Relaxed structures: Pm-3m RuAl(100) on C2/c ZnSiO3(010)

11 cells of RuAl(100) on 2 of ZnSiO3(010), with [013] along [101]; the film is strained by +2.7% and −4.4% in the plane and +1.2% along its normal. The learned potential PET-MAD placed the film on the substrate, for up to three pairs of terminations. DFT then relaxed up to 6 Å on each side of the interface, with the rest of the substrate held and the rest of the film rigid, and the same atoms of each slab alone.

The interface (44 Al, 96 O, 44 Ru, 32 Si and 32 Zn atoms), relaxed in r2SCAN+rVV10:
248
Lattice="1.7977 9.0671 0 -10.5673 0 0 0 0 43.2" pbc="T T F"
O -5.252 1.185 6.722
O 0.032 1.185 6.722
O -6.162 7.885 6.717
O -0.878 7.885 6.717
Zn -6.606 0.002 6.814
Zn -1.322 0.002 6.814
Si -10.004 1.853 8.083
Si -4.721 1.853 8.083
O -4.629 3.476 8.105
O 0.655 3.476 8.105
O -6.781 5.59 8.102
O -1.497 5.59 8.102
Si -6.684 7.212 8.08
Si -1.401 7.212 8.08
Zn -8.345 4.532 8.265
Zn -3.061 4.532 8.265
O -8.482 1.325 8.521
O -3.199 1.325 8.521
O -8.201 7.745 8.527
O -2.918 7.745 8.527
O -5.832 1.358 9.219
O -0.548 1.358 9.219
O -5.569 7.707 9.21
O -0.285 7.707 9.21
Si -7.354 1.775 9.643
Si -2.07 1.775 9.643
Si -4.049 7.292 9.643
Si 1.234 7.292 9.643
O -7.369 3.403 9.712
O -2.086 3.403 9.712
Zn -5.703 4.534 9.694
Zn -0.42 4.534 9.694
O -9.323 5.663 9.711
O -4.039 5.663 9.711
O -7.7 1.077 11.05
O -2.417 1.077 11.05
O -3.711 7.989 11.052
O 1.573 7.989 11.052
O -4.62 3.448 11.231
O 0.663 3.448 11.231
Zn -8.347 4.533 11.152
Zn -3.063 4.533 11.152
O -6.791 5.62 11.23
O -1.507 5.62 11.23
Zn -9.246 0 11.256
Zn -3.962 0 11.256
Zn -6.605 0 12.474
Zn -1.321 0 12.474
O -10.222 1.119 12.649
O -4.938 1.119 12.649
Si -4.933 2.751 12.646
Si 0.351 2.751 12.646
Si -6.479 6.316 12.646
Si -1.195 6.316 12.646
O -6.473 7.948 12.649
O -1.189 7.948 12.649
O -6.399 3.244 13.165
O -1.116 3.244 13.165
O -5.012 5.824 13.165
O 0.272 5.824 13.165
O -9.041 3.244 13.675
O -3.758 3.244 13.675
O -7.654 5.824 13.675
O -2.37 5.824 13.675
O -7.58 1.119 14.191
O -2.296 1.119 14.191
Si -7.575 2.751 14.194
Si -2.291 2.751 14.194
Si -9.12 6.316 14.194
Si -3.837 6.316 14.194
O -3.831 7.948 14.191
O 1.452 7.948 14.191
Zn -9.246 0 14.366
Zn -3.963 0 14.366
Zn -6.605 0 15.575
Zn -1.321 0 15.575
O -7.266 3.431 15.624
O -1.982 3.431 15.624
O -9.429 5.636 15.624
O -4.146 5.636 15.624
O -10.328 1.103 15.77
O -5.045 1.103 15.77
Zn -5.706 4.534 15.819
Zn -0.422 4.534 15.819
O -6.367 7.964 15.77
O -1.083 7.964 15.77
Zn -8.348 4.534 17.028
Zn -3.064 4.534 17.028
Si -10.019 1.783 17.201
Si -4.736 1.783 17.201
O -4.73 3.414 17.203
O 0.553 3.414 17.203
O -6.681 5.653 17.203
O -1.398 5.653 17.203
Si -6.676 7.284 17.201
Si -1.392 7.284 17.201
O -8.553 1.29 17.719
O -3.269 1.29 17.719
O -8.142 7.777 17.719
O -2.859 7.777 17.719
O -5.911 1.29 18.229
O -0.627 1.29 18.229
O -5.501 7.777 18.229
O -0.217 7.777 18.229
Si -7.378 1.783 18.748
Si -2.094 1.783 18.748
O -7.372 3.414 18.745
O -2.088 3.414 18.745
O -9.323 5.653 18.745
O -4.039 5.653 18.745
Si -4.034 7.284 18.748
Si 1.25 7.284 18.748
Zn -5.706 4.534 18.92
Zn -0.422 4.534 18.92
Zn -3.082 4.51 20.126
Zn -8.331 4.554 20.102
O -7.71 1.119 20.178
O -2.408 1.084 20.172
O -3.724 8.005 20.164
O 1.548 7.961 20.183
O -9.812 3.373 20.261
O -4.663 3.367 20.283
O -6.778 5.633 20.329
O -1.5 5.633 20.273
Zn -2.133 9.03 20.387
Zn -7.476 9.064 20.387
Zn -6.681 0.081 21.592
Si -4.956 2.683 21.715
Si 0.377 2.688 21.656
Si -1.125 6.282 21.699
Si -6.366 6.388 21.681
O -6.462 7.987 21.721
Zn 0.5 9.036 21.727
O -4.964 1.042 21.845
O -10.188 1.08 21.8
O -1.182 7.909 21.803
O -1.141 3.171 21.979
O 0.431 5.861 22.049
O -4.799 6.076 22.012
O -6.448 3.146 22.213
O -3.738 3.212 22.657
O -2.267 5.727 22.732
O -9.07 3.191 22.81
O -7.487 5.842 22.841
Si -2.262 2.693 23.079
O -2.285 1.085 23.207
Si -9.07 6.324 23.209
Si -7.57 2.625 23.287
Si -3.72 6.237 23.253
O -7.597 1.021 23.401
O 1.486 7.923 23.384
Zn -3.881 0.02 23.539
O -3.516 7.747 23.85
Zn -9.387 0.123 23.944
O -4.45 5.24 24.285
O -1.729 3.542 24.356
O 1.002 5.439 24.491
Zn -6.417 5.357 24.647
O -7.139 3.428 24.662
Zn 0.203 3.514 24.686
Ru -2.99 8.034 26
Ru -7.622 0.302 26.124
Ru 1.296 8.398 26.114
Ru -3.754 1.313 26.241
Ru -9.966 1.576 26.213
Ru -5.863 2.607 26.188
Ru -8.487 4.475 26.154
Ru -0.217 6.064 26.222
Ru -2.167 3.121 26.262
Ru -4.393 5.273 26.281
Ru -7.101 7.159 26.263
Al 0.081 3.917 27.619
Al -2.394 5.693 27.564
Al -4.969 7.303 27.633
Al -0.985 8.059 27.575
Al -7.975 2.351 27.667
Al -6.45 4.876 27.652
Al -5.562 0.647 27.756
Al -1.332 1.391 27.761
Al -4.048 3.368 27.827
Al -9.005 6.421 27.805
Al -7.58 8.949 27.931
Ru -3.425 1.121 29.102
Ru -1.91 3.569 29.119
Ru -3 7.71 29.131
Ru -7.397 0.281 29.244
Ru -9.945 1.95 29.211
Ru -5.975 2.758 29.181
Ru -8.464 4.374 29.154
Ru -4.476 5.316 29.22
Ru -0.506 6.024 29.163
Ru -7.001 6.867 29.202
Ru 0.939 8.492 29.196
Al -5.362 0.693 30.683
Al -1.41 1.523 30.665
Al -7.947 2.349 30.708
Al -3.926 3.178 30.663
Al 0.073 4.004 30.682
Al -6.484 4.816 30.688
Al -2.47 5.637 30.688
Al -9.049 6.442 30.677
Al -5.016 7.309 30.707
Al -1.048 8.117 30.675
Al -7.616 8.934 30.708
Ru -7.389 0.284 32.176
Ru -3.383 1.109 32.176
Ru -9.944 1.933 32.176
Ru -5.938 2.757 32.176
Ru -1.932 3.581 32.176
Ru -8.493 4.406 32.176
Ru -4.487 5.23 32.176
Ru -0.481 6.054 32.176
Ru -7.042 6.878 32.176
Ru -3.036 7.703 32.176
Ru 0.97 8.527 32.176
Al -5.385 0.696 33.644
Al -1.379 1.52 33.644
Al -7.94 2.345 33.644
Al -3.934 3.169 33.644
Al 0.072 3.993 33.644
Al -6.489 4.817 33.644
Al -2.483 5.642 33.644
Al -9.044 6.466 33.644
Al -5.038 7.29 33.644
Al -1.032 8.115 33.644
Al -7.593 8.939 33.644
Ru -7.388 0.283 35.2
Ru -3.381 1.107 35.2
Ru -9.943 1.931 35.2
Ru -5.937 2.756 35.2
Ru -1.931 3.58 35.2
Ru -8.492 4.404 35.2
Ru -4.486 5.229 35.2
Ru -0.48 6.053 35.2
Ru -7.041 6.877 35.2
Ru -3.035 7.701 35.2
Ru 0.971 8.526 35.2
Al -5.383 0.699 36.495
Al -1.377 1.523 36.495
Al -7.938 2.347 36.495
Al -3.932 3.172 36.495
Al 0.074 3.996 36.495
Al -6.487 4.82 36.495
Al -2.482 5.644 36.495
Al -9.043 6.469 36.495
Al -5.037 7.293 36.495
Al -1.03 8.117 36.495
Al -7.592 8.942 36.495

The strained slab of Pm-3m RuAl(100) alone (44 Al and 44 Ru atoms), relaxed in r2SCAN+rVV10:
88
Lattice="1.7977 9.0671 0 -10.5673 0 0 0 0 24" pbc="T T F"
Ru -7.216 0.163 6.902
Ru -3.15 0.947 6.861
Ru -9.912 2.009 6.944
Ru -6.099 3.062 6.861
Ru -2.024 3.848 6.904
Ru -8.54 4.23 6.949
Ru -4.284 5.075 6.892
Ru -0.33 5.923 6.865
Ru -7.117 7.155 6.864
Ru -3.163 8.007 6.893
Ru 1.09 8.849 6.948
Al -6.49 4.995 8.318
Al -9.007 6.54 8.339
Al -0.956 8.083 8.319
Al -5.34 0.892 8.355
Al -1.379 1.708 8.41
Al -7.869 2.303 8.408
Al -3.907 3.123 8.353
Al 0.048 4.05 8.427
Al -2.428 5.823 8.365
Al -5.021 7.254 8.364
Al -7.497 9.029 8.423
Ru -3.33 1.138 9.829
Ru -9.907 2.006 9.844
Ru -5.917 2.874 9.829
Ru -8.454 4.454 9.809
Ru -4.435 5.265 9.809
Ru -0.425 6.12 9.838
Ru -7.023 6.959 9.838
Ru -3.013 7.815 9.807
Ru 1.007 8.625 9.809
Ru -7.305 0.322 9.853
Ru -1.942 3.69 9.854
Al -5.343 0.786 11.342
Al -1.347 1.602 11.338
Al -7.899 2.409 11.338
Al -3.904 3.225 11.342
Al 0.107 4.067 11.339
Al -6.458 4.904 11.333
Al -2.455 5.744 11.328
Al -9.008 6.54 11.33
Al -4.993 7.336 11.328
Al -0.99 8.175 11.332
Al -7.555 9.011 11.339
Ru -7.351 0.357 12.822
Ru -3.345 1.182 12.822
Ru -9.906 2.006 12.822
Ru -5.9 2.83 12.822
Ru -1.894 3.655 12.822
Ru -8.455 4.479 12.822
Ru -4.449 5.303 12.822
Ru -0.443 6.127 12.822
Ru -7.005 6.952 12.822
Ru -2.998 7.776 12.822
Ru 1.008 8.6 12.822
Al -5.348 0.769 14.29
Al -1.342 1.594 14.29
Al -7.903 2.418 14.29
Al -3.897 3.242 14.29
Al 0.109 4.066 14.29
Al -6.452 4.891 14.29
Al -2.446 5.715 14.29
Al -9.007 6.539 14.29
Al -5.001 7.363 14.29
Al -0.995 8.188 14.29
Al -7.556 9.012 14.29
Ru -7.35 0.356 15.846
Ru -3.344 1.18 15.846
Ru -9.905 2.005 15.846
Ru -5.899 2.829 15.846
Ru -1.893 3.653 15.846
Ru -8.454 4.477 15.846
Ru -4.448 5.302 15.846
Ru -0.442 6.126 15.846
Ru -7.003 6.95 15.846
Ru -2.997 7.775 15.846
Ru 1.009 8.599 15.846
Al -5.346 0.772 17.14
Al -1.34 1.596 17.14
Al -7.901 2.421 17.14
Al -3.895 3.245 17.14
Al 0.111 4.069 17.14
Al -6.45 4.893 17.14
Al -2.444 5.718 17.14
Al -9.005 6.542 17.14
Al -4.999 7.366 17.14
Al -0.993 8.191 17.14
Al -7.554 9.015 17.14

The interface (44 Al, 96 O, 44 Ru, 32 Si and 32 Zn atoms), relaxed in r2SCAN+rVV10:
248
Lattice="1.7977 9.0671 0 -10.5673 0 0 0 0 43.2" pbc="T T F"
O -5.252 1.185 6.679
O 0.032 1.185 6.679
O -6.162 7.885 6.675
O -0.878 7.885 6.675
Zn -6.606 0.002 6.772
Zn -1.322 0.002 6.772
Si -10.004 1.853 8.041
Si -4.721 1.853 8.041
Si -6.684 7.212 8.038
Si -1.401 7.212 8.038
O -4.629 3.476 8.063
O 0.655 3.476 8.063
O -6.781 5.59 8.059
O -1.497 5.59 8.059
Zn -8.345 4.532 8.223
Zn -3.061 4.532 8.223
O -8.482 1.325 8.479
O -3.199 1.325 8.479
O -8.201 7.745 8.485
O -2.918 7.745 8.485
O -5.832 1.358 9.176
O -0.548 1.358 9.176
O -5.569 7.707 9.168
O -0.285 7.707 9.168
Si -7.354 1.775 9.601
Si -2.07 1.775 9.601
Si -4.049 7.292 9.601
Si 1.234 7.292 9.601
O -7.369 3.403 9.67
O -2.086 3.403 9.67
Zn -5.703 4.534 9.652
Zn -0.42 4.534 9.652
O -9.323 5.663 9.668
O -4.039 5.663 9.668
O -7.7 1.077 11.008
O -2.417 1.077 11.008
O -3.711 7.989 11.01
O 1.573 7.989 11.01
Zn -8.347 4.533 11.11
Zn -3.063 4.533 11.11
Zn -9.246 0 11.213
Zn -3.962 0 11.213
O -4.62 3.448 11.188
O 0.663 3.448 11.188
O -6.791 5.62 11.188
O -1.507 5.62 11.188
Zn -6.605 0 12.431
Zn -1.321 0 12.431
O -10.222 1.119 12.606
O -4.938 1.119 12.606
Si -4.933 2.751 12.604
Si 0.351 2.751 12.604
Si -6.479 6.316 12.604
Si -1.195 6.316 12.604
O -6.473 7.948 12.606
O -1.189 7.948 12.606
O -6.399 3.244 13.123
O -1.116 3.244 13.123
O -5.012 5.824 13.123
O 0.272 5.824 13.123
O -9.041 3.244 13.633
O -3.758 3.244 13.633
O -7.654 5.824 13.633
O -2.37 5.824 13.633
O -7.58 1.119 14.149
O -2.296 1.119 14.149
O -3.831 7.948 14.149
O 1.452 7.948 14.149
Si -7.575 2.751 14.151
Si -2.291 2.751 14.151
Si -9.12 6.316 14.151
Si -3.837 6.316 14.151
Zn -9.246 0 14.324
Zn -3.963 0 14.324
Zn -6.605 0 15.533
Zn -1.321 0 15.533
O -7.266 3.431 15.582
O -1.982 3.431 15.582
O -9.429 5.636 15.582
O -4.146 5.636 15.582
O -10.328 1.103 15.728
O -5.045 1.103 15.728
O -6.367 7.964 15.728
O -1.083 7.964 15.728
Zn -5.706 4.534 15.777
Zn -0.422 4.534 15.777
Zn -8.348 4.534 16.986
Zn -3.064 4.534 16.986
Si -10.019 1.783 17.158
Si -4.736 1.783 17.158
O -4.73 3.414 17.16
O 0.553 3.414 17.16
O -6.681 5.653 17.16
O -1.398 5.653 17.16
Si -6.676 7.284 17.158
Si -1.392 7.284 17.158
O -8.553 1.29 17.677
O -3.269 1.29 17.677
O -8.142 7.777 17.677
O -2.859 7.777 17.677
O -5.911 1.29 18.187
O -0.627 1.29 18.187
O -5.501 7.777 18.187
O -0.217 7.777 18.187
Si -7.378 1.783 18.706
Si -2.094 1.783 18.706
O -7.372 3.414 18.703
O -2.088 3.414 18.703
O -9.323 5.653 18.703
O -4.039 5.653 18.703
Si -4.034 7.284 18.706
Si 1.25 7.284 18.706
Zn -5.706 4.534 18.878
Zn -0.422 4.534 18.878
O -7.737 1.098 20.112
O -2.407 1.097 20.134
O -4.617 3.326 20.142
Zn -3.088 4.504 20.076
Zn -8.311 4.557 20.087
O -3.715 8.004 20.122
O 1.536 7.92 20.154
O 0.684 3.507 20.349
O -6.702 5.624 20.295
O -1.55 5.606 20.349
Zn -2.085 9 20.262
Zn -9.329 0.016 20.367
Zn -6.684 0.101 21.459
O -10.296 1.144 21.625
Si -4.932 2.676 21.578
O -4.908 1.034 21.732
Si 0.392 2.736 21.737
Si -6.349 6.366 21.672
O -6.489 7.971 21.71
Si -1.179 6.27 21.766
O -1.2 7.914 21.788
Zn 0.555 8.999 21.84
O -6.453 3.113 21.959
O -4.794 6.142 22.143
O 0.342 5.81 22.158
O -1.043 3.241 22.355
O -3.753 3.262 22.541
O -8.963 3.117 22.796
O -7.49 5.774 22.755
O -2.303 5.826 22.882
Si -7.456 2.562 23.147
O -7.463 0.954 23.198
Si -2.356 2.738 23.198
Si -9.045 6.297 23.182
O -2.402 1.126 23.336
O 1.516 7.892 23.284
Zn -2.156 9.046 23.26
Si -3.768 6.314 23.422
Zn -6.977 8.546 23.874
O -3.446 7.81 24.097
O -6.809 3.277 24.46
O -9.305 5.357 24.491
O -4.553 5.46 24.537
O -2.161 3.591 24.56
Zn -6.661 5.321 24.719
Zn -0.248 4.082 24.876
Al -3.391 8.028 26.115
Al -6.306 3.014 26.208
Al -7.296 7.365 26.248
Al -2.39 3.865 26.339
Al -8.855 4.932 26.272
Al -4.665 5.537 26.342
Al -7.782 0.58 26.376
Al -3.717 1.435 26.414
Al 0.347 2.136 26.437
Al 0.638 8.879 26.414
Al -0.807 6.446 26.461
Ru -0.258 4.312 27.541
Ru -6.8 5.18 27.452
Ru -5.744 1.001 27.595
Ru -1.404 8.456 27.649
Ru -1.715 1.846 27.728
Ru -8.261 2.704 27.686
Ru -4.308 3.469 27.701
Ru -2.8 5.995 27.701
Ru 1.226 6.862 27.717
Ru -5.307 7.622 27.718
Ru -9.726 0.187 27.806
Al -8.812 4.754 29.148
Al -7.694 0.629 29.221
Al -3.731 1.424 29.221
Al 0.294 2.296 29.225
Al -6.283 3.097 29.184
Al -2.255 3.926 29.189
Al -4.832 5.552 29.189
Al -0.794 6.379 29.216
Al -7.318 7.166 29.203
Al -3.35 8.049 29.227
Al 0.592 8.875 29.253
Ru -9.715 0.204 30.727
Ru -5.716 1.04 30.722
Ru -1.714 1.87 30.728
Ru -8.269 2.687 30.714
Ru -4.269 3.506 30.715
Ru -0.247 4.334 30.701
Ru -6.821 5.139 30.699
Ru -2.811 5.966 30.721
Ru 1.209 6.794 30.716
Ru -5.36 7.618 30.726
Ru -1.37 8.444 30.731
Al -7.716 0.618 32.201
Al -3.71 1.442 32.201
Al 0.296 2.267 32.201
Al -6.265 3.091 32.201
Al -2.259 3.915 32.201
Al -8.82 4.739 32.201
Al -4.814 5.564 32.201
Al -0.808 6.388 32.201
Al -7.37 7.212 32.201
Al -3.364 8.037 32.201
Al 0.643 8.861 32.201
Ru -9.718 0.206 33.703
Ru -5.712 1.03 33.703
Ru -1.706 1.855 33.703
Ru -8.267 2.679 33.703
Ru -4.261 3.503 33.703
Ru -0.255 4.328 33.703
Ru -6.816 5.152 33.703
Ru -2.81 5.976 33.703
Ru 1.196 6.801 33.703
Ru -5.365 7.625 33.703
Ru -1.359 8.449 33.703
Al -7.714 0.618 35.185
Al -3.708 1.442 35.185
Al 0.298 2.266 35.185
Al -6.263 3.09 35.185
Al -2.257 3.915 35.185
Al -8.818 4.739 35.185
Al -4.812 5.563 35.185
Al -0.806 6.388 35.185
Al -7.367 7.212 35.185
Al -3.361 8.036 35.185
Al 0.645 8.86 35.185
Ru -9.716 0.207 36.605
Ru -5.71 1.031 36.605
Ru -1.704 1.856 36.605
Ru -8.265 2.68 36.605
Ru -4.259 3.504 36.605
Ru -0.253 4.329 36.605
Ru -6.814 5.153 36.605
Ru -2.808 5.977 36.605
Ru 1.198 6.801 36.605
Ru -5.363 7.626 36.605
Ru -1.357 8.45 36.605

The strained slab of Pm-3m RuAl(100) alone (44 Al and 44 Ru atoms), relaxed in r2SCAN+rVV10:
88
Lattice="1.7977 9.0671 0 -10.5673 0 0 0 0 24" pbc="T T F"
Al -7.721 0.591 6.902
Al -3.715 1.415 6.902
Al 0.291 2.239 6.902
Al -6.27 3.063 6.902
Al -2.264 3.888 6.902
Al -8.826 4.712 6.902
Al -4.82 5.536 6.902
Al -0.814 6.36 6.902
Al -7.375 7.185 6.902
Al -3.369 8.009 6.902
Al 0.637 8.833 6.902
Ru -9.725 0.178 8.161
Ru -5.718 1.003 8.161
Ru -1.712 1.827 8.161
Ru -8.274 2.651 8.161
Ru -4.267 3.475 8.161
Ru -0.261 4.3 8.161
Ru -6.823 5.124 8.161
Ru -2.817 5.948 8.161
Ru 1.19 6.773 8.161
Ru -5.372 7.597 8.161
Ru -1.366 8.421 8.161
Al -7.721 0.591 9.716
Al -3.715 1.415 9.716
Al 0.291 2.239 9.716
Al -6.27 3.063 9.716
Al -2.264 3.888 9.716
Al -8.826 4.712 9.716
Al -4.82 5.536 9.716
Al -0.814 6.36 9.716
Al -7.375 7.185 9.716
Al -3.369 8.009 9.716
Al 0.637 8.833 9.716
Ru -9.725 0.178 11.218
Ru -5.718 1.003 11.218
Ru -1.712 1.827 11.218
Ru -8.274 2.651 11.218
Ru -4.268 3.475 11.218
Ru -0.262 4.3 11.218
Ru -6.823 5.124 11.218
Ru -2.817 5.948 11.218
Ru 1.189 6.773 11.218
Ru -5.372 7.597 11.218
Ru -1.366 8.421 11.218
Al -7.722 0.591 12.702
Al -3.716 1.415 12.702
Al 0.29 2.239 12.702
Al -6.271 3.063 12.702
Al -2.265 3.888 12.702
Al -8.826 4.712 12.702
Al -4.82 5.536 12.702
Al -0.814 6.36 12.702
Al -7.375 7.185 12.702
Al -3.369 8.009 12.702
Al 0.637 8.833 12.702
Ru -9.723 0.179 14.203
Ru -5.717 1.003 14.203
Ru -1.711 1.827 14.203
Ru -8.272 2.651 14.203
Ru -4.266 3.476 14.203
Ru -0.26 4.3 14.203
Ru -6.821 5.124 14.203
Ru -2.815 5.949 14.203
Ru 1.191 6.773 14.203
Ru -5.37 7.597 14.203
Ru -1.364 8.421 14.203
Al -7.719 0.59 15.685
Al -3.713 1.414 15.685
Al 0.293 2.239 15.685
Al -6.268 3.063 15.685
Al -2.262 3.887 15.685
Al -8.823 4.712 15.685
Al -4.817 5.536 15.685
Al -0.811 6.36 15.685
Al -7.372 7.184 15.685
Al -3.366 8.009 15.685
Al 0.64 8.833 15.685
Ru -9.721 0.18 17.105
Ru -5.715 1.004 17.105
Ru -1.709 1.828 17.105
Ru -8.27 2.652 17.105
Ru -4.264 3.477 17.105
Ru -0.258 4.301 17.105
Ru -6.819 5.125 17.105
Ru -2.813 5.949 17.105
Ru 1.193 6.774 17.105
Ru -5.369 7.598 17.105
Ru -1.362 8.422 17.105
